Relaxed point defects in CuLi3S2 (P42/mcm)

Each is one defect in a periodic cell, named by the atoms that it adds and removes. Nearby atoms may have rearranged, and its site needn't be the most stable one. Unless it was free, the lattice is the bulk crystal's, which may come from another functional.

Ni in place of one Cu atom (Cu7Li24NiS16, charge +1, atomic moments summing to 1.9 μB), loosely relaxed in r2SCAN:
48
Lattice="5.6938 5.6938 -5.9665 5.6938 -5.6938 -5.9665 -5.6938 5.6938 -5.9665" pbc="T T T"
Li 2.866 2.863 -13.445
Li 5.686 2.862 -13.431
Li 8.523 2.861 -13.424
Li 2.865 5.684 -13.431
Li 2.864 8.52 -13.425
S 1.524 1.522 -11.933
S 7.195 1.533 -11.931
S 4.186 4.184 -11.939
S 1.535 7.193 -11.932
Li 2.931 -0.023 -10.433
Li 8.462 0.023 -10.431
Li -0.02 2.928 -10.433
Li 2.869 2.868 -10.428
Li 5.686 2.859 -10.443
Li 2.86 5.684 -10.442
Li 0.025 8.459 -10.431
Cu 0.004 0.001 -9.292
S 1.507 -1.504 -9.02
S 7.212 -1.516 -8.952
Cu 5.696 -0.001 -8.951
S -1.501 1.504 -9.022
S 4.18 1.514 -8.955
S 1.516 4.178 -8.952
Cu 0.001 5.694 -8.951
S -1.514 7.21 -8.955
Cu 5.694 5.692 -8.641
Li 5.672 -2.768 -7.478
Li 2.831 0.009 -7.466
Li 0.011 2.829 -7.466
Li 2.827 2.824 -7.479
Li 5.717 2.766 -7.476
Li -2.766 5.67 -7.478
Li 2.767 5.715 -7.476
S 4.161 -1.5 -5.979
Cu 0.001 -0.001 -5.958
Cu 5.695 -0.001 -5.972
S 1.511 1.509 -5.965
S -1.498 4.159 -5.979
S 4.173 4.17 -5.977
Cu 0.001 5.693 -5.971
Li 2.834 -2.828 -4.486
Li 2.837 0.009 -4.478
Li -2.827 2.833 -4.486
Li 0.011 2.836 -4.477
Li 2.832 2.831 -4.462
S 1.506 -1.506 -2.922
S -1.504 1.504 -2.925
Ni 0.002 -0.001 -0.014

Ni in place of one Cu atom (Cu7Li24NiS16, charge +3, atomic moments summing to 3.5 μB), loosely relaxed in r2SCAN:
48
Lattice="5.6938 5.6938 -5.9665 5.6938 -5.6938 -5.9665 -5.6938 5.6938 -5.9665" pbc="T T T"
Li 2.9 5.683 -13.455
Li 2.85 2.858 -13.428
Li 5.697 2.911 -13.441
Li 8.524 2.861 -13.44
Li 2.863 8.517 -13.442
S 1.517 1.52 -11.933
S 7.178 1.541 -11.94
S 4.186 4.2 -11.933
S 1.54 7.172 -11.945
Li 8.497 0.022 -10.455
Li 2.895 -0.017 -10.449
Li -0.011 2.905 -10.446
Li 2.858 2.859 -10.436
Li 5.687 2.887 -10.434
Li 2.876 5.694 -10.422
Li 0.019 8.478 -10.444
Cu 0.004 0 -9.274
S 1.501 -1.5 -9.025
S 7.206 -1.51 -8.971
Cu 5.689 -0.009 -8.981
S -1.494 1.5 -9.024
S 4.184 1.505 -8.956
S 1.51 4.186 -8.944
S 7.193 4.193 -8.893
Cu 0.008 5.703 -8.878
S -1.506 7.205 -8.929
Cu 5.692 5.691 -8.664
Li 5.679 -2.795 -7.467
Li 2.804 -0.001 -7.487
Li 0.009 2.792 -7.473
Li 2.837 2.833 -7.465
Li 5.707 2.797 -7.465
Li -2.806 5.672 -7.454
Li 2.808 5.708 -7.46
S 4.156 -1.479 -5.977
Cu 5.696 -0.001 -6.001
S 1.511 1.493 -5.963
S -1.481 4.151 -5.976
S 4.18 4.173 -5.975
Cu 0.002 5.693 -5.983
Cu 0 0.001 -5.945
Li 2.836 -2.825 -4.476
Li 2.813 0.009 -4.455
Li -2.828 2.832 -4.477
Li 0.002 2.795 -4.467
Li 2.848 2.837 -4.473
S -1.5 1.499 -2.926
Ni 0.002 -0.002 -0.014

Ni in place of one Cu atom (Cu7Li24NiS16, atomic moments summing to 1 μB), loosely relaxed in r2SCAN:
48
Lattice="5.6938 5.6938 -5.9665 5.6938 -5.6938 -5.9665 -5.6938 5.6938 -5.9665" pbc="T T T"
Li 2.862 2.856 -13.434
Li 5.696 2.873 -13.446
Li 2.874 5.694 -13.436
S 1.548 1.544 -11.934
S 7.206 1.536 -11.941
S 4.19 4.186 -11.946
S 1.54 7.201 -11.933
Li 2.888 0.007 -10.47
Li 8.545 0.013 -10.462
Li -0.001 2.862 -10.462
Li 0.005 8.515 -10.47
Li 2.864 2.862 -10.446
Li 5.697 2.864 -10.448
Li 2.872 5.69 -10.439
Cu 0.006 0.013 -9.3
S 1.509 -1.496 -9.02
S 7.221 -1.509 -8.956
Cu 5.705 0.007 -8.954
S -1.508 1.522 -8.969
S 4.188 1.521 -8.96
S 1.521 4.18 -8.957
Cu 0.005 5.696 -8.953
S -1.509 7.213 -8.959
Li 2.84 -2.833 -7.475
Li 2.831 0.011 -7.481
Li -2.84 2.848 -7.47
Li 0.013 2.832 -7.47
Li 2.845 2.839 -7.47
Li 5.711 2.845 -7.458
Li -2.835 5.69 -7.458
Li 5.706 -2.816 -7.449
Li 2.824 5.694 -7.449
S 4.169 -1.5 -5.989
Cu 0.008 0.003 -5.957
Cu 5.701 0.003 -5.978
S 1.519 1.515 -5.968
S -1.496 4.165 -5.98
S 4.163 4.159 -5.985
Cu 0.007 5.697 -5.975
Li 2.856 -2.84 -4.486
Li 2.844 0.009 -4.483
Li -2.823 2.839 -4.481
Li 0.015 2.836 -4.473
Li 2.848 2.847 -4.481
S 1.525 -1.513 -2.988
S -1.491 1.502 -2.936
Cu 0.013 -0.002 -2.679
Ni 0.007 0.006 -0.019

Ni in place of one Cu atom (Cu17Li54NiS36, charge -1), relaxed in r2SCAN:
108
Lattice="5.6938 -11.3875 0 11.3875 0 -5.9665 0 5.6938 11.9329" pbc="T T T"
Li 14.319 -11.363 -4.504
Li 14.233 -5.695 -4.477
Li 11.407 -2.757 -4.505
Li 14.247 -8.553 -4.45
Cu 11.387 0 -3.442
S 12.892 -7.207 -2.974
Cu 11.377 -5.691 -2.975
S 9.867 -4.17 -2.979
S 7.214 -1.514 -2.984
Cu 5.693 -0.001 -2.984
S 15.571 -9.883 -2.939
Li 8.522 -8.563 -1.471
Li 11.377 -8.548 -1.488
Li 14.235 -8.544 -1.492
Li 8.545 -5.702 -1.495
Li 14.228 -5.694 -1.487
Li 5.693 -2.844 -1.492
Li 8.541 -2.844 -1.492
Li 11.387 -2.813 -1.502
Li 8.566 0.001 -1.498
S 7.202 -9.884 0.001
S 4.167 -7.209 0.001
S 9.872 -7.21 0.004
S 15.561 -7.206 -0.01
Cu 5.7 -5.708 -0.001
Cu 11.385 -5.69 0.005
S 7.216 -4.183 0.002
S 12.902 -4.173 0.002
S 4.183 -1.534 0.005
S 9.869 -1.519 0.018
Cu 5.688 -0.006 0.013
S 7.204 1.516 0.008
Cu 11.393 -0.007 0.116
Li 5.672 -8.633 1.464
Li 8.522 -8.566 1.473
Li 11.381 -8.539 1.499
Li 14.234 -8.534 1.491
Li 8.539 -5.708 1.495
Li 14.264 -5.692 1.502
Li 5.688 -2.855 1.49
Li 11.387 -2.852 1.49
Li 2.829 -2.835 1.515
Li 8.538 -2.849 1.493
Li 14.238 -2.848 1.494
Li 2.759 -0.024 1.463
Li 8.54 0.004 1.492
Li 11.389 2.882 1.498
S 15.573 -4.186 2.941
S 7.216 -7.219 2.984
S 12.907 -7.207 2.982
Cu 5.705 -5.695 3.005
Cu 11.389 -5.694 2.995
S 4.185 -4.181 2.992
S 9.87 -4.178 2.984
S 1.507 -1.507 3.025
S 7.211 -1.516 2.985
S 12.897 -1.513 2.976
Cu 5.693 0.001 2.976
Cu 11.376 0.002 2.964
S 4.175 1.514 2.987
S 9.866 1.525 2.985
Li 5.692 -8.578 4.47
Li 8.541 -5.698 4.476
Li 14.323 -5.669 4.504
Li 14.252 -2.859 4.452
Li 2.843 -2.845 4.472
Li 5.694 -2.844 4.479
Li 8.542 -2.846 4.476
Li 11.393 -2.839 4.478
Li 2.815 -0.002 4.465
Li 8.543 0.014 4.474
Li 2.847 2.84 4.477
Li 5.701 2.845 4.47
Li 8.559 2.872 4.495
Li 11.409 2.941 4.503
Cu 5.689 -5.688 5.863
S 9.878 -7.209 5.959
Cu 11.393 -5.687 5.953
S 7.213 -4.175 5.952
S 12.899 -4.159 5.961
S 4.18 -1.52 5.965
S 9.865 -1.51 5.965
Cu 5.697 -0.004 5.962
Cu 11.382 0.014 5.966
S 1.52 1.512 5.979
S 7.21 1.516 5.963
S 12.914 1.515 5.965
S 9.879 4.19 5.966
Li 8.56 2.869 7.439
Li 8.517 -5.695 7.466
Li 5.694 -2.88 7.469
Li 8.541 -2.85 7.46
Li 11.389 -2.85 7.46
Li 2.854 0 7.455
Li 8.536 0.008 7.463
Li 2.847 2.85 7.459
Li 5.704 2.854 7.456
S 7.214 -1.524 8.946
Cu 5.704 -0.004 8.943
S 4.189 1.513 8.942
S 1.511 4.188 8.905
S 9.867 -4.18 8.951
Cu 5.694 -5.694 9.4
Li 2.849 0.001 10.444
Li 2.834 2.859 10.417
Li 5.674 -2.938 10.472
Li 2.761 5.67 10.471
Ni 5.693 -5.694 11.929
